Relaxed structures from a DFT study of interstitial Cl at the 30° Shockley partial in Ge (Fd-3m)

They can include metastable forms and reference structures, such as a clean host or a free molecule. Learned potentials proposed many of the starting structures, and made any amorphous part.

The defect in the perfect supercell (ClGe576, charge +1), relaxed in r2SCAN:
577
Lattice="20.8635 -19.6703 0 20.8635 19.6703 0 0 0 16.0607" pbc="T T T"
Ge 20.867 -17.203 0
Ge 23.184 -16.388 0.001
Ge 16.226 -13.932 -0.001
Ge 23.183 -13.929 0
Ge 18.543 -13.115 0
Ge 25.499 -13.113 0.001
Ge 11.591 -10.653 -0.001
Ge 18.544 -10.655 -0.001
Ge 25.498 -10.653 -0.001
Ge 13.908 -9.837 0
Ge 20.86 -9.838 0
Ge 27.814 -9.835 -0.001
Ge 13.91 -7.377 -0.001
Ge 20.86 -7.378 -0.001
Ge 27.802 -7.374 0.007
Ge 9.277 -6.558 0.001
Ge 16.226 -6.56 0
Ge 23.176 -6.559 0
Ge 30.113 -6.557 0.011
Ge 9.275 -4.098 0
Ge 16.228 -4.1 -0.001
Ge 23.18 -4.099 -0.001
Ge 30.132 -4.094 0.003
Ge 37.103 -4.064 0.019
Ge 4.641 -3.278 0.002
Ge 11.592 -3.282 0.001
Ge 18.546 -3.285 0
Ge 25.497 -3.279 0
Ge 32.445 -3.26 0.011
Ge 4.639 -0.818 0
Ge 11.592 -0.823 0.001
Ge 18.548 -0.826 0
Ge 25.499 -0.819 -0.001
Ge 32.448 -0.804 0.006
Ge 0.006 0.009 0
Ge 6.955 -0.004 0.002
Ge 13.909 -0.008 0.002
Ge 20.863 -0.005 0.001
Ge 27.815 0.001 0
Ge 6.952 2.455 0
Ge 13.91 2.451 0.001
Ge 20.865 2.455 0.001
Ge 27.816 2.462 -0.001
Ge 34.771 2.462 -0.001
Ge 16.236 3.248 0.015
Ge 9.267 3.268 0.002
Ge 23.18 3.278 0.001
Ge 30.132 3.283 0
Ge 37.089 3.278 0
Ge 9.267 5.726 -0.001
Ge 16.236 5.697 0.012
Ge 23.182 5.739 -0.001
Ge 30.134 5.742 -0.001
Ge 11.581 6.537 -0.001
Ge 18.55 6.535 0.012
Ge 25.499 6.558 0.001
Ge 32.452 6.558 0
Ge 11.566 8.995 0.02
Ge 18.58 8.993 0.009
Ge 25.504 9.018 0
Ge 13.878 9.789 0.049
Ge 20.885 9.837 0.011
Ge 27.82 9.837 0
Ge 20.906 12.302 0.011
Ge 27.825 12.296 0
Ge 23.213 13.114 0.014
Ge 16.258 13.156 0.05
Ge 23.19 15.576 0
Ge 13.856 12.333 0.087
Ge 19.702 -16.392 2.008
Ge 19.703 -13.932 2.007
Ge 26.658 -13.932 2.008
Ge 15.066 -13.114 2.007
Ge 22.02 -13.115 2.008
Ge 15.067 -10.654 2.006
Ge 22.019 -10.656 2.007
Ge 28.962 -10.651 2.014
Ge 10.432 -9.834 2.007
Ge 17.383 -9.838 2.007
Ge 24.335 -9.837 2.008
Ge 31.274 -9.833 2.017
Ge 10.436 -7.375 2.006
Ge 17.384 -7.378 2.006
Ge 24.329 -7.377 2.009
Ge 31.261 -7.368 2.03
Ge 12.752 -6.559 2.008
Ge 19.7 -6.562 2.006
Ge 26.641 -6.557 2.012
Ge 5.802 -4.095 2.008
Ge 12.752 -4.1 2.008
Ge 19.705 -4.102 2.006
Ge 26.654 -4.096 2.008
Ge 33.594 -4.068 2.029
Ge 8.118 -3.278 2.009
Ge 15.069 -3.284 2.009
Ge 22.02 -3.282 2.007
Ge 28.97 -3.276 2.009
Ge 35.92 -3.262 2.017
Ge 1.162 -0.817 2.007
Ge 8.117 -0.819 2.008
Ge 15.07 -0.825 2.009
Ge 22.023 -0.822 2.007
Ge 28.973 -0.815 2.008
Ge 35.924 -0.805 2.013
Ge 3.478 0 2.009
Ge 10.434 -0.003 2.01
Ge 17.391 -0.019 2.014
Ge 24.338 0 2.007
Ge 31.287 0.013 2.011
Ge 38.247 0.001 2.007
Ge 17.394 2.436 2.018
Ge 3.478 2.461 2.008
Ge 10.433 2.457 2.008
Ge 24.34 2.46 2.007
Ge 31.29 2.471 2.008
Ge 38.249 2.461 2.007
Ge 5.794 3.278 2.009
Ge 12.751 3.273 2.01
Ge 19.708 3.265 2.015
Ge 26.656 3.28 2.007
Ge 33.61 3.281 2.007
Ge 12.752 5.734 2.007
Ge 19.71 5.724 2.015
Ge 26.659 5.74 2.006
Ge 33.612 5.741 2.006
Ge 15.076 6.535 2.016
Ge 8.111 6.556 2.008
Ge 22.024 6.555 2.01
Ge 28.975 6.561 2.007
Ge 15.064 8.993 2.032
Ge 22.038 9.018 2.014
Ge 28.979 9.02 2.006
Ge 17.384 9.836 1.999
Ge 24.353 9.835 2.014
Ge 17.409 12.309 2.031
Ge 24.366 12.296 2.017
Ge 19.727 13.111 2.015
Ge 26.676 13.115 2.014
Ge 19.709 15.575 2.006
Ge 22.026 16.392 2.009
Ge 33.558 -6.52 2.077
Ge 20.862 -17.211 4.015
Ge 23.179 -16.394 4.016
Ge 16.225 -13.931 4.015
Ge 23.179 -13.934 4.015
Ge 18.542 -13.115 4.015
Ge 25.496 -13.115 4.016
Ge 11.593 -10.651 4.013
Ge 18.542 -10.655 4.014
Ge 25.489 -10.655 4.018
Ge 13.909 -9.836 4.015
Ge 20.857 -9.839 4.014
Ge 27.802 -9.836 4.021
Ge 13.911 -7.377 4.014
Ge 20.855 -7.38 4.013
Ge 27.792 -7.374 4.024
Ge 9.283 -6.556 4.017
Ge 16.227 -6.561 4.015
Ge 23.167 -6.559 4.015
Ge 30.103 -6.555 4.028
Ge 9.278 -4.096 4.015
Ge 16.229 -4.102 4.015
Ge 23.178 -4.099 4.014
Ge 30.127 -4.092 4.018
Ge 37.087 -4.095 4.014
Ge 4.64 -3.278 4.016
Ge 11.594 -3.28 4.016
Ge 18.547 -3.29 4.017
Ge 25.493 -3.277 4.015
Ge 32.438 -3.251 4.028
Ge 4.64 -0.817 4.015
Ge 11.594 -0.82 4.016
Ge 18.551 -0.833 4.018
Ge 25.496 -0.817 4.014
Ge 32.443 -0.795 4.023
Ge 39.407 -0.82 4.014
Ge -0.002 -0.002 4.015
Ge 6.957 0 4.016
Ge 13.912 -0.004 4.017
Ge 20.865 -0.008 4.018
Ge 27.812 0.004 4.015
Ge 34.765 0.012 4.02
Ge 6.957 2.461 4.015
Ge 13.912 2.456 4.016
Ge 20.868 2.452 4.019
Ge 27.816 2.464 4.014
Ge 34.768 2.469 4.017
Ge 9.274 3.279 4.016
Ge 16.233 3.264 4.021
Ge 23.183 3.277 4.017
Ge 30.13 3.29 4.014
Ge 37.088 3.279 4.015
Ge 9.274 5.74 4.015
Ge 16.234 5.723 4.02
Ge 23.184 5.737 4.015
Ge 30.134 5.747 4.013
Ge 11.592 6.558 4.015
Ge 18.547 6.555 4.017
Ge 25.501 6.556 4.016
Ge 32.452 6.56 4.014
Ge 11.588 9.02 4.015
Ge 18.544 9.019 4.007
Ge 25.509 9.017 4.018
Ge 13.908 9.838 4.024
Ge 20.865 9.833 4.016
Ge 27.824 9.837 4.017
Ge 13.898 12.303 4.029
Ge 20.882 12.296 4.019
Ge 27.833 12.297 4.017
Ge 16.224 13.111 4.024
Ge 23.197 13.113 4.021
Ge 23.187 15.574 4.015
Ge 18.543 16.389 4.014
Ge 19.701 -16.394 6.023
Ge 19.701 -13.934 6.022
Ge 26.658 -13.932 6.022
Ge 15.066 -13.113 6.023
Ge 22.018 -13.117 6.023
Ge 15.067 -10.654 6.022
Ge 22.013 -10.656 6.022
Ge 28.971 -10.652 6.022
Ge 10.436 -9.834 6.023
Ge 17.384 -9.838 6.023
Ge 24.326 -9.837 6.023
Ge 31.29 -9.834 6.023
Ge 10.442 -7.375 6.022
Ge 17.383 -7.378 6.022
Ge 24.319 -7.377 6.022
Ge 31.285 -7.371 6.021
Ge 12.756 -6.559 6.023
Ge 19.699 -6.565 6.023
Ge 26.628 -6.555 6.023
Ge 33.606 -6.554 6.023
Ge 5.802 -4.095 6.022
Ge 12.754 -4.099 6.022
Ge 19.706 -4.107 6.023
Ge 26.649 -4.094 6.022
Ge 33.606 -4.089 6.021
Ge 8.118 -3.278 6.023
Ge 15.07 -3.283 6.023
Ge 22.02 -3.284 6.024
Ge 28.965 -3.273 6.023
Ge 35.927 -3.276 6.022
Ge 1.16 -0.819 6.022
Ge 8.118 -0.817 6.022
Ge 15.072 -0.823 6.023
Ge 22.024 -0.825 6.023
Ge 28.97 -0.811 6.022
Ge 35.927 -0.814 6.021
Ge 3.477 -0.001 6.023
Ge 10.435 0 6.024
Ge 17.391 -0.013 6.024
Ge 24.339 -0.001 6.024
Ge 31.281 0.025 6.023
Ge 38.246 -0.001 6.022
Ge 17.393 2.445 6.023
Ge 3.478 2.46 6.022
Ge 10.435 2.461 6.023
Ge 24.342 2.459 6.022
Ge 31.287 2.479 6.022
Ge 38.247 2.46 6.022
Ge 5.795 3.278 6.023
Ge 12.753 3.278 6.024
Ge 19.707 3.274 6.024
Ge 26.658 3.28 6.024
Ge 33.607 3.289 6.023
Ge 12.752 5.74 6.023
Ge 19.707 5.737 6.023
Ge 26.66 5.739 6.022
Ge 33.611 5.746 6.022
Ge 8.112 6.557 6.024
Ge 15.072 6.554 6.024
Ge 22.024 6.555 6.024
Ge 28.976 6.561 6.023
Ge 15.067 9.019 6.022
Ge 22.026 9.016 6.022
Ge 28.984 9.02 6.022
Ge 17.389 9.833 6.024
Ge 24.345 9.835 6.023
Ge 17.385 12.296 6.021
Ge 24.359 12.295 6.022
Ge 19.708 13.11 6.023
Ge 26.673 13.115 6.023
Ge 19.705 15.572 6.021
Ge 22.023 16.39 6.023
Ge 20.862 -17.211 8.029
Ge 23.179 -16.394 8.03
Ge 16.225 -13.931 8.029
Ge 23.179 -13.934 8.029
Ge 18.542 -13.115 8.03
Ge 25.496 -13.115 8.03
Ge 11.593 -10.651 8.031
Ge 18.542 -10.655 8.03
Ge 25.489 -10.655 8.027
Ge 13.909 -9.836 8.031
Ge 20.858 -9.839 8.032
Ge 27.802 -9.835 8.026
Ge 13.911 -7.377 8.031
Ge 20.855 -7.38 8.031
Ge 27.792 -7.374 8.02
Ge 9.284 -6.556 8.029
Ge 16.227 -6.561 8.032
Ge 23.167 -6.559 8.032
Ge 30.103 -6.555 8.017
Ge 9.278 -4.096 8.029
Ge 16.229 -4.101 8.03
Ge 23.178 -4.099 8.031
Ge 30.127 -4.091 8.026
Ge 37.086 -4.095 8.028
Ge 4.641 -3.277 8.03
Ge 11.594 -3.28 8.03
Ge 18.547 -3.29 8.03
Ge 25.493 -3.277 8.032
Ge 32.439 -3.251 8.017
Ge 4.64 -0.817 8.029
Ge 11.594 -0.82 8.03
Ge 18.551 -0.833 8.027
Ge 25.496 -0.817 8.031
Ge 32.443 -0.795 8.02
Ge 39.407 -0.819 8.029
Ge -0.002 -0.002 8.03
Ge 6.957 0 8.03
Ge 13.912 -0.004 8.03
Ge 20.865 -0.008 8.03
Ge 27.812 0.004 8.032
Ge 34.765 0.013 8.025
Ge 6.957 2.461 8.03
Ge 13.912 2.456 8.03
Ge 20.868 2.452 8.027
Ge 27.816 2.464 8.031
Ge 34.768 2.47 8.027
Ge 9.274 3.279 8.031
Ge 16.233 3.264 8.027
Ge 23.183 3.277 8.031
Ge 30.13 3.29 8.032
Ge 37.088 3.28 8.03
Ge 9.274 5.74 8.03
Ge 16.233 5.724 8.026
Ge 23.184 5.737 8.03
Ge 30.134 5.747 8.031
Ge 11.592 6.558 8.033
Ge 18.547 6.555 8.031
Ge 25.501 6.557 8.031
Ge 32.452 6.56 8.032
Ge 11.588 9.02 8.029
Ge 18.544 9.02 8.037
Ge 25.509 9.017 8.026
Ge 13.908 9.837 8.023
Ge 20.865 9.834 8.03
Ge 27.824 9.837 8.029
Ge 13.899 12.303 8.014
Ge 20.882 12.296 8.024
Ge 27.834 12.297 8.027
Ge 16.224 13.112 8.022
Ge 23.197 13.113 8.025
Ge 23.188 15.575 8.028
Ge 18.543 16.389 8.031
Ge 19.702 -16.391 10.037
Ge 19.703 -13.931 10.037
Ge 26.658 -13.932 10.037
Ge 15.066 -13.114 10.038
Ge 22.02 -13.115 10.038
Ge 15.067 -10.654 10.038
Ge 22.02 -10.655 10.038
Ge 28.961 -10.651 10.03
Ge 10.433 -9.835 10.039
Ge 17.383 -9.838 10.039
Ge 24.335 -9.837 10.039
Ge 31.273 -9.833 10.029
Ge 10.436 -7.375 10.038
Ge 17.384 -7.378 10.039
Ge 24.329 -7.376 10.035
Ge 31.261 -7.367 10.013
Ge 12.752 -6.559 10.039
Ge 19.7 -6.562 10.04
Ge 26.642 -6.557 10.034
Ge 33.557 -6.518 9.967
Ge 5.802 -4.095 10.036
Ge 12.752 -4.1 10.037
Ge 19.705 -4.102 10.039
Ge 26.654 -4.096 10.036
Ge 33.595 -4.067 10.013
Ge 8.118 -3.278 10.037
Ge 15.069 -3.284 10.038
Ge 22.02 -3.282 10.04
Ge 28.97 -3.276 10.037
Ge 35.92 -3.26 10.028
Ge 1.162 -0.816 10.036
Ge 8.117 -0.819 10.037
Ge 15.07 -0.825 10.037
Ge 22.023 -0.822 10.038
Ge 28.973 -0.815 10.036
Ge 35.924 -0.804 10.03
Ge 3.478 0 10.037
Ge 10.434 -0.002 10.038
Ge 17.391 -0.018 10.033
Ge 24.338 0 10.04
Ge 31.287 0.013 10.034
Ge 38.247 0.001 10.038
Ge 17.395 2.437 10.028
Ge 3.478 2.461 10.037
Ge 10.433 2.458 10.037
Ge 24.34 2.46 10.039
Ge 31.29 2.471 10.035
Ge 38.249 2.462 10.036
Ge 5.794 3.278 10.038
Ge 12.751 3.273 10.038
Ge 19.708 3.265 10.034
Ge 26.656 3.28 10.04
Ge 33.61 3.281 10.039
Ge 12.752 5.734 10.038
Ge 19.709 5.725 10.031
Ge 26.659 5.74 10.038
Ge 33.612 5.741 10.038
Ge 15.076 6.536 10.033
Ge 8.111 6.556 10.039
Ge 22.024 6.555 10.037
Ge 28.975 6.561 10.04
Ge 15.065 8.994 10.014
Ge 22.038 9.018 10.03
Ge 28.979 9.02 10.038
Ge 17.384 9.837 10.048
Ge 24.353 9.835 10.033
Ge 17.41 12.309 10.012
Ge 24.366 12.296 10.027
Ge 19.728 13.112 10.03
Ge 26.677 13.115 10.032
Ge 19.711 15.575 10.037
Ge 22.027 16.393 10.037
Ge 20.867 -17.203 12.044
Ge 23.184 -16.388 12.046
Ge 16.226 -13.932 12.045
Ge 23.183 -13.929 12.044
Ge 18.543 -13.115 12.046
Ge 25.499 -13.113 12.046
Ge 11.591 -10.652 12.045
Ge 18.544 -10.655 12.045
Ge 25.498 -10.652 12.045
Ge 13.908 -9.837 12.046
Ge 20.86 -9.838 12.046
Ge 27.814 -9.835 12.048
Ge 13.91 -7.377 12.046
Ge 20.861 -7.378 12.046
Ge 27.802 -7.373 12.037
Ge 9.277 -6.558 12.046
Ge 16.226 -6.56 12.047
Ge 23.176 -6.559 12.047
Ge 30.114 -6.557 12.035
Ge 9.275 -4.098 12.045
Ge 16.228 -4.1 12.046
Ge 23.18 -4.099 12.046
Ge 30.132 -4.094 12.041
Ge 37.104 -4.063 12.022
Ge 4.641 -3.278 12.044
Ge 11.592 -3.282 12.046
Ge 18.546 -3.285 12.047
Ge 25.497 -3.279 12.046
Ge 32.445 -3.26 12.035
Ge 4.639 -0.818 12.044
Ge 11.592 -0.823 12.045
Ge 18.548 -0.826 12.045
Ge 25.499 -0.819 12.045
Ge 32.447 -0.803 12.037
Ge 39.418 -0.805 12.045
Ge 0.007 0.01 12.045
Ge 6.955 -0.004 12.045
Ge 13.91 -0.008 12.045
Ge 20.863 -0.005 12.047
Ge 27.815 0.001 12.046
Ge 34.77 0.002 12.047
Ge 6.952 2.455 12.044
Ge 13.91 2.451 12.044
Ge 20.865 2.455 12.045
Ge 27.816 2.462 12.045
Ge 34.771 2.462 12.045
Ge 16.237 3.247 12.034
Ge 9.267 3.268 12.046
Ge 23.18 3.278 12.047
Ge 30.132 3.283 12.046
Ge 37.088 3.279 12.046
Ge 9.266 5.727 12.046
Ge 16.236 5.697 12.034
Ge 23.182 5.739 12.046
Ge 30.134 5.742 12.046
Ge 11.58 6.537 12.048
Ge 18.549 6.535 12.037
Ge 25.498 6.558 12.046
Ge 32.452 6.558 12.046
Ge 11.566 8.995 12.023
Ge 18.579 8.994 12.035
Ge 25.504 9.018 12.044
Ge 13.878 9.79 11.999
Ge 20.884 9.837 12.036
Ge 27.82 9.837 12.046
Ge 13.856 12.336 11.954
Ge 20.906 12.302 12.033
Ge 27.825 12.297 12.045
Ge 23.213 13.114 12.032
Ge 16.259 13.158 11.995
Ge 23.19 15.576 12.043
Ge 18.559 16.409 12.047
Cl 15.078 11.473 14.049
Ge 19.703 -16.391 14.053
Ge 19.704 -13.931 14.052
Ge 26.661 -13.928 14.053
Ge 15.066 -13.115 14.053
Ge 22.021 -13.114 14.054
Ge 15.067 -10.655 14.053
Ge 22.021 -10.654 14.053
Ge 28.985 -10.648 14.053
Ge 10.432 -9.835 14.054
Ge 17.384 -9.838 14.053
Ge 24.337 -9.836 14.054
Ge 10.435 -7.375 14.053
Ge 17.385 -7.378 14.053
Ge 24.337 -7.376 14.053
Ge 31.258 -7.359 14.052
Ge 12.751 -6.559 14.054
Ge 19.701 -6.561 14.054
Ge 26.652 -6.558 14.054
Ge 33.553 -6.515 14.053
Ge 5.797 -4.099 14.052
Ge 12.752 -4.099 14.053
Ge 19.705 -4.102 14.053
Ge 26.657 -4.097 14.053
Ge 33.587 -4.065 14.052
Ge 8.113 -3.284 14.054
Ge 15.068 -3.282 14.054
Ge 22.021 -3.282 14.054
Ge 28.975 -3.279 14.054
Ge 35.929 -3.288 14.052
Ge 1.174 -0.8 14.052
Ge 8.11 -0.827 14.053
Ge 15.07 -0.823 14.053
Ge 22.023 -0.822 14.053
Ge 28.976 -0.817 14.052
Ge 35.931 -0.826 14.052
Ge 3.488 0.01 14.053
Ge 10.426 -0.015 14.054
Ge 17.388 -0.009 14.054
Ge 24.339 -0.001 14.054
Ge 31.291 0.005 14.053
Ge 38.247 0.001 14.053
Ge 10.421 2.44 14.053
Ge 17.389 2.449 14.054
Ge 3.483 2.468 14.053
Ge 24.34 2.46 14.053
Ge 31.292 2.465 14.052
Ge 38.249 2.461 14.052
Ge 12.735 3.249 14.054
Ge 5.798 3.282 14.054
Ge 19.705 3.272 14.054
Ge 26.657 3.28 14.054
Ge 33.61 3.28 14.053
Ge 12.737 5.699 14.053
Ge 19.705 5.732 14.053
Ge 26.658 5.74 14.053
Ge 33.612 5.74 14.052
Ge 15.069 6.447 14.055
Ge 8.113 6.559 14.054
Ge 22.021 6.557 14.054
Ge 28.975 6.56 14.054
Ge 15.067 8.895 14.053
Ge 22.029 9.018 14.053
Ge 28.979 9.019 14.052
Ge 10.439 9.839 14.053
Ge 17.447 9.789 14.054
Ge 24.345 9.835 14.054
Ge 17.5 12.337 14.051
Ge 24.351 12.296 14.052
Ge 19.808 13.148 14.053
Ge 26.665 13.112 14.054
Ge 19.737 15.6 14.052
Ge 22.044 16.415 14.053
Ge 39.418 -0.806 16.059
Ge 34.77 0.002 16.059
Ge 18.559 16.407 16.059
